Relaxed structures from a DFT study of F on O's site in amorphous In-Zn oxide (In:Zn = 1:1)

They can include metastable forms and reference structures, such as a clean host or a free molecule. Learned potentials proposed many of the starting structures, and made any amorphous part.

A periodic cell (FIn36O89Zn36, charge +1), relaxed in r2SCAN:
162
Lattice="12.7732 0 0 0 12.7732 0 0 0 12.7732" pbc="T T T"
F 9.127 5.394 0.076
O 10.837 9.289 0.099
O 2.005 0.346 0.344
Zn 10.021 7.239 0.262
O 5.094 8.792 0.279
O 7.141 0.901 0.396
Zn 3.5 11.879 0.373
O 4.288 3.073 0.466
Zn 1.85 9.456 0.48
Zn 6.608 11.81 0.539
O 0.935 7.795 0.602
In 0.191 12.021 0.667
Zn 0.055 2.427 1.148
O 6.25 5.598 1.125
O 3.166 5.776 1.087
O 8.281 7.996 1.057
In 9.207 9.955 1.146
Zn 8.977 1.065 1.222
Zn 5.699 1.889 1.194
O 11.623 3.893 1.427
Zn 12.106 8.631 1.541
O 3.111 10.386 1.574
O 9.208 12.012 1.711
O 4.461 0.423 1.766
O 9.036 2.992 1.805
O 1.741 3.235 1.834
O 0.369 10.301 1.812
O 12.231 0.734 1.859
Zn 4.71 4.58 1.883
O 11.029 7.019 1.906
Zn 2.015 6.977 2.073
In 2.643 1.353 2.172
Zn 7.565 4.312 2.162
Zn 6.997 7.05 2.272
In 4.914 9.567 2.285
Zn 12.017 5.419 2.491
O 6.467 11.122 2.454
O 6.085 3.117 2.693
O 5.437 7.803 3.158
O 0.905 5.899 3.298
O 9.408 9.509 3.323
O 8.107 5.868 3.434
In 1.941 10.491 3.402
Zn 5.045 12.286 3.362
O 2.262 8.303 3.55
In 8.425 11.428 3.512
In 10.191 3.133 3.591
O 1.799 12.735 3.587
In 9.939 7.086 3.721
In 2.015 4.184 3.773
O 4.024 4.887 3.76
In 12.445 0.162 3.931
O 4.031 10.698 3.933
O 3.004 2.288 4.103
O 10.853 5.033 4.122
O 11.747 8.188 4.253
O 10.55 12.079 4.325
O 11.791 2.083 4.415
In 4.987 2.857 4.405
In 4.151 6.956 4.579
In 11.035 10.058 4.745
O 0.245 10.902 4.726
O 4.979 0.657 4.913
O 8.85 2.158 4.884
In 0.783 7.428 4.944
Zn 7.74 5.846 5.43
O 8.085 11.917 5.423
Zn 9.648 0.526 5.602
In 2.692 0.785 5.592
O 1.226 3.863 5.638
O 5.859 6.351 5.762
O 2.516 6.57 5.847
O 9.466 6.767 5.783
Zn 4.256 10.517 5.797
Zn 6.346 12.595 5.98
Zn 10.859 5.353 6.132
Zn 7.661 2.901 6.171
O 4.25 8.606 6.177
In 12.483 2.674 6.333
O 5.567 3.198 6.292
O 0.658 0.823 6.466
O 5.997 10.725 6.549
O 2.761 11.607 6.497
O 12.529 6.312 6.632
O 10.062 9.833 6.644
Zn 0.899 10.926 6.566
O 0.945 8.914 6.721
Zn 8.056 10.353 6.749
Zn 5.933 8.006 6.864
O 7.719 4.641 7.006
O 7.097 1.211 7.169
O 10.884 3.687 7.154
In 1.57 5.211 7.181
Zn 9.514 7.976 7.277
O 10.26 0.192 7.42
In 5.422 5.009 7.371
O 3.386 1.524 7.514
O 7.626 8.426 7.619
In 2.818 8.457 7.627
Zn 10.779 11.121 7.973
O 3.399 4.668 8.139
In 12.603 7.824 8.137
In 5.371 1.822 8.175
O 12.732 11.264 8.238
Zn 3.098 12.279 8.335
Zn 0.209 0.497 8.391
O 0.812 3.512 8.412
In 8.512 0.491 8.478
Zn 5.834 10.729 8.46
O 7.811 11.279 8.475
O 5.21 6.877 8.567
Zn 2.659 2.862 8.717
O 1.758 6.912 8.672
O 10.669 7.535 8.793
O 4.953 12.433 8.78
Zn 10.51 2.926 8.871
Zn 7.813 4.174 8.933
O 5.848 3.745 9.057
O 3 10 9.062
O 8.701 2.469 9.342
O 11.797 1.551 9.59
In 7.088 7.591 9.556
O 1.75 0.036 9.66
In 3.487 6.099 9.726
O 8.285 5.766 9.915
O 10.377 10.812 9.901
O 6.004 9.566 9.988
Zn 10.191 6.004 10.133
O 0.143 8.807 10.123
In 1.068 10.783 10.067
O 6.04 1.478 10.356
In 0.095 3.586 10.363
In 8.221 10.621 10.402
O 3.155 2.542 10.586
O 10.854 4.148 10.634
O 8.709 12.744 10.563
O 8.667 8.582 10.68
In 10.808 8.903 10.703
Zn 5.186 12.634 10.651
In 10.816 0.124 10.834
In 4.128 9.584 11.014
In 5.135 3.255 11.126
O 1.319 5.204 11.106
O 3.132 7.654 11.192
Zn 1.948 1.138 11.276
In 7.928 1.776 11.322
O 4.175 5.08 11.375
In 0.803 7.18 11.375
O 11.289 6.932 11.492
O 6.354 7.023 11.453
O 12.441 11.846 11.501
O 2.322 10.511 11.739
Zn 7.322 5.432 11.827
O 7.113 3.57 11.945
O 5.011 11.474 12.043
O 0.778 2.614 12.061
O 9.96 1.613 12.271
Zn 7.036 8.615 12.395
O 7.743 10.485 12.463
In 2.48 4.056 12.566
In 10.274 3.628 12.698
In 4.609 6.754 12.661

A periodic cell (FIn36O89Zn36, charge +1), relaxed in HSE06:
162
Lattice="12.7732 0 0 0 12.7732 0 0 0 12.7732" pbc="T T T"
F 9.142 5.395 0.076
O 10.802 9.288 0.087
O 2.021 0.369 0.342
Zn 10.015 7.256 0.278
O 5.069 8.784 0.299
O 7.153 0.923 0.413
O 4.306 3.106 0.432
Zn 3.512 11.9 0.414
Zn 1.839 9.49 0.495
Zn 6.624 11.823 0.547
O 0.931 7.823 0.582
In 0.22 12.066 0.645
Zn 0.1 2.478 1.095
O 11.802 4.05 1.113
O 6.284 5.593 1.131
O 3.187 5.817 1.085
O 8.261 8.019 1.059
In 9.195 9.964 1.145
Zn 8.993 1.09 1.234
Zn 5.688 1.898 1.198
Zn 12.097 8.659 1.492
O 3.107 10.402 1.589
O 9.155 12.017 1.722
O 4.436 0.46 1.796
O 12.265 0.785 1.824
O 0.35 10.35 1.782
O 9.136 3.018 1.86
O 1.775 3.248 1.858
Zn 4.75 4.578 1.87
O 11.025 7.051 1.929
Zn 1.978 6.984 2.066
In 2.613 1.357 2.204
Zn 7.597 4.31 2.189
Zn 6.997 7.053 2.283
In 4.886 9.552 2.298
Zn 11.993 5.392 2.434
O 6.435 11.102 2.453
O 6.117 3.101 2.706
O 5.412 7.797 3.175
O 0.881 5.874 3.259
O 9.397 9.529 3.31
In 1.905 10.502 3.395
Zn 5.014 12.263 3.361
O 8.117 5.883 3.456
O 2.145 8.356 3.505
In 8.387 11.406 3.51
O 1.761 12.737 3.588
In 10.122 3.102 3.729
O 4.062 4.847 3.731
In 9.96 7.049 3.743
In 2.043 4.222 3.806
In 12.402 0.15 3.881
O 3.999 10.673 3.938
O 2.996 2.283 4.124
O 10.859 4.994 4.092
O 11.701 8.171 4.339
O 10.523 12.073 4.312
O 11.755 2.044 4.43
In 4.986 2.818 4.392
In 4.2 6.886 4.594
In 11 10.055 4.742
O 0.201 10.912 4.709
O 4.972 0.634 4.906
O 8.794 2.111 4.943
In 0.778 7.423 4.908
O 8.04 11.875 5.415
Zn 7.755 5.842 5.465
Zn 9.608 0.462 5.626
In 2.688 0.769 5.594
O 1.217 3.842 5.636
O 2.486 6.428 5.646
O 5.87 6.34 5.787
O 9.491 6.73 5.801
Zn 4.241 10.466 5.792
Zn 6.314 12.572 6.009
Zn 10.905 5.345 6.137
Zn 7.602 2.864 6.223
O 4.191 8.547 6.225
In 12.498 2.647 6.316
O 5.556 3.188 6.27
O 0.672 0.825 6.498
Zn 0.869 10.935 6.547
O 2.745 11.586 6.491
O 12.569 6.303 6.63
O 10.038 9.84 6.638
O 5.953 10.703 6.594
O 0.95 8.905 6.711
Zn 8.019 10.339 6.782
Zn 5.896 7.978 6.919
O 7.708 4.62 7.024
O 10.917 3.661 7.128
In 1.603 5.214 7.142
O 7.048 1.178 7.215
Zn 9.511 7.982 7.269
O 10.211 0.175 7.448
In 5.447 4.975 7.376
O 3.397 1.51 7.477
O 7.618 8.413 7.627
In 2.788 8.575 7.689
Zn 10.765 11.115 7.981
O 3.416 4.688 8.113
In 12.624 7.806 8.12
In 5.34 1.798 8.231
O 12.723 11.25 8.239
Zn 3.079 12.283 8.331
Zn 0.212 0.486 8.41
O 0.842 3.553 8.439
In 8.481 0.494 8.509
Zn 5.819 10.752 8.512
O 7.791 11.281 8.511
O 5.264 6.829 8.591
O 1.813 6.935 8.604
Zn 2.67 2.867 8.67
O 10.698 7.536 8.771
O 4.919 12.44 8.823
Zn 10.537 2.912 8.861
Zn 7.814 4.167 8.962
O 5.85 3.719 9.051
O 2.988 10.06 9.101
O 8.725 2.464 9.345
O 11.806 1.546 9.602
In 7.097 7.589 9.574
O 1.732 0.018 9.668
In 3.508 6.115 9.697
O 8.29 5.773 9.925
O 10.381 10.796 9.909
O 5.973 9.545 10.011
Zn 10.199 6.013 10.118
O 0.154 8.794 10.107
In 1.046 10.793 10.084
O 6.107 1.468 10.363
O 3.349 2.36 10.43
In 0.13 3.641 10.374
In 8.246 10.624 10.415
O 10.89 4.158 10.589
O 8.742 12.744 10.578
O 8.67 8.591 10.663
In 10.808 8.895 10.685
Zn 5.14 12.696 10.688
In 10.822 0.135 10.824
In 4.122 9.609 11.045
In 5.155 3.26 11.113
O 1.33 5.248 11.123
Zn 2.037 1.155 11.246
O 3.156 7.666 11.157
In 7.945 1.775 11.334
O 4.143 5.067 11.349
In 0.787 7.197 11.381
O 6.353 7.026 11.467
O 11.282 6.953 11.486
O 12.413 11.842 11.511
O 2.308 10.513 11.74
O 7.128 3.576 11.914
Zn 7.328 5.443 11.858
O 0.932 2.659 12.007
O 5.002 11.5 12.062
O 9.959 1.642 12.273
Zn 7.011 8.634 12.403
O 7.744 10.492 12.456
In 2.49 4.129 12.627
In 4.599 6.762 12.622
In 10.286 3.647 12.651

A periodic cell (FIn36O89Zn36, charge -1), relaxed in r2SCAN:
162
Lattice="12.7732 0 0 0 12.7732 0 0 0 12.7732" pbc="T T T"
F 9.117 5.5 0.101
O 1.938 0.273 0.332
Zn 10.145 7.268 0.266
O 4.534 8.777 0.312
Zn 2.458 9.119 0.338
Zn 3.431 11.818 0.331
O 7.136 0.967 0.409
Zn 6.498 11.857 0.38
O 4.206 3.029 0.453
O 1.021 7.873 0.593
In 0.162 11.787 0.583
O 8.674 8.37 0.747
In 9.429 10.328 0.74
Zn 12.756 2.388 1.024
O 11.859 4.095 0.979
Zn 9.022 1.184 1.143
O 3.158 5.786 1.128
Zn 5.576 1.78 1.153
O 6.2 5.562 1.23
Zn 12.191 8.748 1.435
O 2.985 10.442 1.63
O 4.366 0.359 1.744
O 12.265 0.679 1.696
O 9.146 3.055 1.736
O 9.377 12.221 1.682
O 1.657 3.208 1.843
Zn 7.452 4.046 1.929
Zn 4.637 4.498 1.896
O 11.183 7.111 1.917
In 2.539 1.294 2.13
Zn 1.984 6.987 2.104
O 0.138 10.417 2.104
In 4.875 9.558 2.274
O 6.439 11.127 2.342
Zn 12.067 5.382 2.352
O 5.965 2.984 2.637
Zn 8.387 8.299 2.59
Zn 6.828 6.503 2.844
O 9.485 9.805 3.072
O 5.365 7.746 3.154
O 0.898 5.874 3.308
Zn 5.021 12.263 3.327
In 1.868 10.48 3.426
In 8.412 11.589 3.357
O 2.236 8.277 3.606
O 1.706 12.746 3.602
In 9.854 3.284 3.74
O 8.005 5.056 3.656
In 12.338 0.14 3.754
In 2.001 4.158 3.781
O 4.016 4.857 3.778
In 10.045 6.886 3.849
O 4.025 10.672 3.918
O 2.985 2.265 4.048
O 10.974 4.991 4.079
O 11.54 2.043 4.311
O 10.521 12.08 4.322
In 4.97 2.815 4.415
O 11.665 8.116 4.51
In 4.098 6.946 4.612
In 11.013 10.059 4.676
O 0.207 10.875 4.784
O 4.966 0.644 4.864
O 8.658 2.114 4.928
In 0.793 7.386 4.99
O 8.022 11.931 5.302
In 2.61 0.779 5.537
Zn 7.734 5.692 5.522
Zn 9.613 0.529 5.553
O 1.17 3.787 5.622
O 5.862 6.327 5.76
Zn 4.244 10.486 5.787
O 2.527 6.453 5.89
O 9.454 6.6 5.903
Zn 6.317 12.609 5.955
O 4.27 8.583 6.106
In 12.367 2.595 6.162
Zn 7.536 2.904 6.24
Zn 10.905 5.34 6.248
O 5.48 3.22 6.317
O 0.61 0.83 6.426
O 2.748 11.596 6.418
O 12.575 6.241 6.648
O 9.976 9.841 6.584
O 5.981 10.74 6.554
Zn 0.93 10.821 6.566
O 1.093 8.83 6.736
Zn 8.018 10.385 6.682
Zn 5.943 7.993 6.86
O 10.853 3.623 7.092
O 7.622 4.61 7.122
O 7.015 1.207 7.19
In 1.561 5.088 7.215
Zn 9.482 7.981 7.278
O 10.255 0.23 7.358
O 3.378 1.504 7.416
In 5.324 5.034 7.403
In 2.978 8.26 7.69
O 7.596 8.374 7.673
Zn 10.755 11.141 7.898
In 12.671 7.808 8.11
In 5.323 1.857 8.235
O 3.359 4.53 8.223
O 12.715 11.231 8.177
Zn 3.115 12.284 8.214
Zn 0.168 0.487 8.325
In 8.519 0.566 8.432
O 4.828 6.98 8.437
O 7.839 11.334 8.399
O 0.838 3.455 8.473
Zn 5.849 10.863 8.476
O 1.708 6.8 8.699
O 10.735 7.542 8.723
Zn 2.618 2.688 8.754
O 4.907 12.491 8.814
Zn 10.502 2.963 8.855
Zn 7.779 4.25 9.023
O 3.047 9.947 9.001
O 5.811 3.822 9.123
O 8.688 2.55 9.318
O 1.749 0.012 9.516
O 11.8 1.605 9.533
In 7.151 7.749 9.716
In 3.409 6.014 9.787
O 10.449 10.938 9.848
O 8.327 5.859 9.947
O 6.041 9.617 9.935
In 1.127 10.776 9.988
Zn 10.236 6.137 10.093
O 0.192 8.833 10.055
In 8.219 10.696 10.339
O 6.109 1.508 10.363
O 3.46 2.002 10.446
In 0.073 3.625 10.379
O 8.788 0.07 10.456
O 10.85 4.253 10.541
O 8.843 8.715 10.495
Zn 4.692 0.246 10.675
In 10.903 9.043 10.657
In 10.864 0.172 10.776
In 4.178 9.614 10.906
Zn 1.824 0.985 11.241
In 5.154 3.253 11.176
O 1.264 5.225 11.166
O 3.07 7.639 11.154
In 7.939 1.784 11.31
O 6.158 6.858 11.285
O 4.027 4.966 11.436
In 0.831 7.239 11.36
O 12.642 12.117 11.374
O 11.327 7.069 11.498
O 2.328 10.466 11.697
Zn 7.359 5.495 11.758
O 4.921 11.6 11.915
O 0.917 2.597 11.967
O 7.173 3.622 12.022
O 9.992 1.711 12.188
O 7.894 10.92 12.318
In 10.239 3.733 12.6
In 2.382 4.117 12.693
In 4.662 6.725 12.684
O 11.267 9.812 12.7

A periodic cell (FIn36O89Zn36, charge -1), relaxed in HSE06:
162
Lattice="12.7732 0 0 0 12.7732 0 0 0 12.7732" pbc="T T T"
F 9.143 5.49 0.094
O 1.957 0.298 0.32
Zn 10.149 7.292 0.277
O 4.518 8.761 0.336
Zn 2.465 9.14 0.342
Zn 3.442 11.829 0.343
O 7.113 0.974 0.374
O 4.236 3.056 0.404
Zn 6.51 11.845 0.368
O 1.036 7.887 0.588
In 0.207 11.833 0.58
O 8.656 8.387 0.734
In 9.417 10.33 0.729
Zn 0.021 2.417 1.022
O 11.835 4.081 1
Zn 8.981 1.18 1.124
Zn 5.556 1.782 1.137
O 3.172 5.791 1.11
O 6.221 5.553 1.232
Zn 12.2 8.766 1.417
O 2.995 10.455 1.639
O 12.303 0.698 1.694
O 9.33 12.215 1.682
O 4.34 0.382 1.758
O 9.137 3.042 1.76
O 1.7 3.206 1.846
Zn 4.651 4.502 1.882
O 11.186 7.133 1.925
Zn 7.448 4.029 2.031
Zn 1.974 6.973 2.099
O 0.152 10.45 2.067
In 2.516 1.284 2.161
In 4.862 9.539 2.288
O 6.418 11.108 2.334
Zn 12.043 5.402 2.351
O 5.936 2.959 2.644
Zn 8.424 8.288 2.578
Zn 6.816 6.49 2.867
O 9.495 9.815 3.069
O 5.356 7.747 3.187
O 0.893 5.857 3.295
In 8.393 11.559 3.346
Zn 4.99 12.245 3.319
In 1.855 10.471 3.415
O 2.189 8.29 3.588
O 1.69 12.739 3.614
In 12.329 0.122 3.73
In 9.883 3.254 3.738
O 7.944 5.035 3.707
In 2.008 4.167 3.793
O 4.013 4.844 3.766
In 10.036 6.888 3.879
O 4.009 10.651 3.921
O 2.96 2.256 4.077
O 10.941 4.986 4.072
O 11.565 2.029 4.292
O 10.531 12.071 4.314
In 4.944 2.794 4.411
O 11.655 8.113 4.532
In 4.108 6.929 4.635
In 11.004 10.053 4.68
O 0.201 10.855 4.774
O 4.956 0.629 4.857
O 8.689 2.123 4.941
In 0.787 7.387 4.979
O 8.01 11.922 5.274
Zn 9.6 0.503 5.542
In 2.605 0.769 5.553
O 1.154 3.798 5.618
Zn 7.738 5.703 5.557
O 5.849 6.325 5.784
O 2.501 6.419 5.823
Zn 4.239 10.472 5.788
O 9.464 6.591 5.933
Zn 6.312 12.601 5.952
In 12.374 2.587 6.132
O 4.243 8.57 6.13
Zn 7.533 2.901 6.236
O 5.483 3.213 6.29
Zn 10.918 5.334 6.258
O 2.746 11.599 6.428
O 0.628 0.854 6.455
O 9.969 9.845 6.58
O 5.979 10.731 6.554
Zn 0.931 10.807 6.561
O 12.584 6.246 6.651
O 1.094 8.816 6.745
Zn 8.014 10.391 6.689
Zn 5.919 7.975 6.903
O 10.896 3.611 7.094
O 7.602 4.601 7.135
O 7.011 1.199 7.186
In 1.56 5.095 7.2
Zn 9.476 7.985 7.296
O 10.23 0.221 7.352
O 3.389 1.508 7.418
In 5.323 5.013 7.394
In 2.968 8.284 7.716
O 7.585 8.365 7.7
Zn 10.762 11.148 7.896
In 12.679 7.796 8.112
In 5.328 1.844 8.226
O 3.359 4.551 8.192
O 12.726 11.232 8.179
Zn 3.108 12.296 8.226
Zn 0.185 0.485 8.343
In 8.514 0.575 8.425
O 4.807 6.973 8.432
O 7.834 11.343 8.408
O 0.858 3.499 8.514
Zn 5.856 10.856 8.481
Zn 2.634 2.718 8.738
O 1.72 6.803 8.68
O 10.754 7.543 8.725
O 4.907 12.484 8.801
Zn 10.527 2.948 8.858
Zn 7.769 4.253 9.04
O 3.031 9.952 9.013
O 5.794 3.803 9.097
O 8.701 2.553 9.295
O 1.75 0.003 9.547
O 11.81 1.592 9.545
In 7.165 7.761 9.748
In 3.409 6.024 9.766
O 10.455 10.931 9.845
O 6.014 9.6 9.938
O 8.325 5.869 9.96
In 1.12 10.778 10
Zn 10.233 6.138 10.109
O 0.199 8.829 10.057
O 6.126 1.508 10.329
In 8.258 10.708 10.323
O 8.811 0.085 10.435
O 3.487 2.01 10.423
In 0.088 3.672 10.399
O 8.853 8.732 10.483
O 10.866 4.246 10.558
Zn 4.74 0.232 10.661
In 10.911 9.039 10.654
In 10.868 0.173 10.77
In 4.165 9.612 10.903
In 5.163 3.263 11.143
O 3.078 7.646 11.137
Zn 1.881 1.033 11.234
O 1.258 5.256 11.203
In 7.94 1.787 11.283
O 6.164 6.869 11.302
O 4.025 4.974 11.398
In 0.833 7.256 11.372
O 12.597 12.062 11.391
O 11.332 7.077 11.495
O 2.334 10.47 11.692
Zn 7.363 5.511 11.803
O 7.17 3.625 11.931
O 4.919 11.601 11.919
O 0.948 2.631 11.958
O 9.971 1.717 12.187
O 7.922 10.95 12.286
In 10.239 3.719 12.61
In 2.414 4.129 12.684
In 4.649 6.729 12.658
O 11.22 9.758 12.696

A periodic cell (In36O90Zn36), relaxed in r2SCAN:
162
Lattice="12.7732 0 0 0 12.7732 0 0 0 12.7732" pbc="T T T"
O 10.908 9.454 0.054
O 2.036 0.344 0.297
O 8.944 5.302 0.308
O 4.573 8.777 0.326
Zn 3.534 11.892 0.332
O 7.171 0.921 0.417
Zn 9.96 6.961 0.364
Zn 2.426 9.169 0.354
O 4.227 3.07 0.479
Zn 6.652 11.822 0.549
O 1.007 7.895 0.57
In 0.308 11.892 0.621
Zn 0.005 2.413 1.05
O 11.853 4.089 1.052
O 6.137 5.715 1.123
O 3.1 5.782 1.099
O 8.3 8.019 1.096
Zn 9.048 1.074 1.234
Zn 5.729 1.943 1.189
In 9.268 9.941 1.152
Zn 12.159 8.721 1.419
O 2.984 10.517 1.604
O 4.485 0.461 1.744
O 12.234 0.697 1.702
O 9.127 11.997 1.697
O 1.679 3.213 1.842
O 9.159 2.933 1.891
Zn 7.722 4.433 1.922
Zn 4.721 4.596 1.895
O 11.102 7.111 1.923
O 0.146 10.416 2.035
In 2.645 1.362 2.124
Zn 1.944 6.978 2.087
Zn 6.962 7.095 2.295
In 4.812 9.608 2.306
Zn 11.986 5.386 2.429
O 6.416 11.103 2.447
O 6.163 3.229 2.633
O 5.428 7.88 3.189
O 0.863 5.886 3.312
O 9.395 9.502 3.337
Zn 5.017 12.301 3.339
O 8.113 5.928 3.415
In 1.849 10.508 3.408
In 8.369 11.396 3.503
O 1.747 0.016 3.566
O 2.235 8.309 3.552
In 10.09 3.107 3.748
In 9.938 7.116 3.711
In 12.369 0.128 3.761
In 2.007 4.173 3.753
O 4.003 4.914 3.752
O 3.959 10.74 3.939
O 3.052 2.302 4.055
O 10.841 5.014 4.07
In 5.046 2.863 4.342
O 10.493 12.082 4.283
O 11.76 2.036 4.383
O 11.685 8.169 4.4
In 4.128 6.967 4.561
In 11.02 10.076 4.745
O 0.202 10.956 4.773
O 5.018 0.683 4.866
In 0.754 7.42 4.945
O 8.781 2.104 4.986
Zn 7.719 5.845 5.405
O 8.057 11.893 5.421
In 2.652 0.802 5.535
Zn 9.624 0.464 5.631
O 1.216 3.833 5.616
O 5.837 6.353 5.744
O 9.449 6.742 5.781
Zn 4.227 10.531 5.796
O 2.501 6.586 5.864
Zn 6.333 12.617 5.977
Zn 10.85 5.355 6.108
O 4.243 8.614 6.139
Zn 7.593 2.898 6.233
In 12.467 2.633 6.298
O 5.542 3.208 6.259
O 0.67 0.834 6.525
O 2.738 11.627 6.467
O 12.507 6.293 6.633
O 10.027 9.845 6.649
O 5.965 10.748 6.552
Zn 0.882 10.942 6.586
O 0.92 8.912 6.711
Zn 5.917 8.012 6.83
Zn 8.028 10.36 6.767
O 7.687 4.664 7.011
O 10.863 3.66 7.084
O 7.045 1.202 7.214
In 1.532 5.19 7.162
Zn 9.498 7.976 7.254
O 10.228 0.179 7.45
O 3.387 1.515 7.435
In 5.388 5.008 7.352
In 2.798 8.391 7.573
O 7.603 8.427 7.598
Zn 10.749 11.108 8.001
O 3.367 4.65 8.114
In 12.573 7.828 8.128
In 5.322 1.816 8.226
O 12.698 11.248 8.247
Zn 3.062 12.331 8.284
Zn 0.174 0.491 8.415
O 0.795 3.508 8.409
In 8.488 0.523 8.517
Zn 5.81 10.775 8.458
O 7.784 11.306 8.492
Zn 2.622 2.827 8.645
O 1.707 6.882 8.641
O 5.152 6.875 8.553
Zn 10.506 2.961 8.844
O 10.638 7.542 8.791
O 4.89 12.434 8.825
Zn 7.777 4.188 8.941
O 5.822 3.755 9.045
O 2.97 9.946 8.997
O 8.698 2.503 9.346
In 7.03 7.583 9.522
O 1.73 0.006 9.629
O 11.777 1.57 9.597
In 3.404 6.06 9.718
O 8.244 5.792 9.911
O 5.995 9.555 9.943
O 10.354 10.804 9.921
Zn 10.168 6.031 10.111
O 0.105 8.791 10.115
In 1.06 10.758 10.054
O 6.111 1.467 10.336
O 3.337 2.316 10.387
In 0.078 3.598 10.366
In 8.218 10.655 10.411
O 10.851 4.194 10.528
O 8.729 12.768 10.597
O 8.625 8.585 10.662
Zn 5.169 12.685 10.691
In 10.781 8.906 10.751
In 10.83 0.152 10.877
In 4.111 9.576 10.876
In 5.106 3.244 11.118
O 1.301 5.222 11.094
O 3.077 7.643 11.129
Zn 2.017 1.119 11.222
In 7.94 1.821 11.353
O 4.1 5.048 11.37
In 0.747 7.184 11.383
O 11.232 6.944 11.541
O 6.33 7.072 11.476
O 12.476 11.865 11.465
O 2.349 10.497 11.703
Zn 7.41 5.471 11.866
O 0.908 2.613 11.986
O 7.021 3.588 11.955
O 5.052 11.458 12.039
O 9.973 1.692 12.262
Zn 7.262 8.536 12.292
O 7.736 10.443 12.471
In 4.583 6.721 12.644
In 10.216 3.746 12.673
In 2.413 4.112 12.655
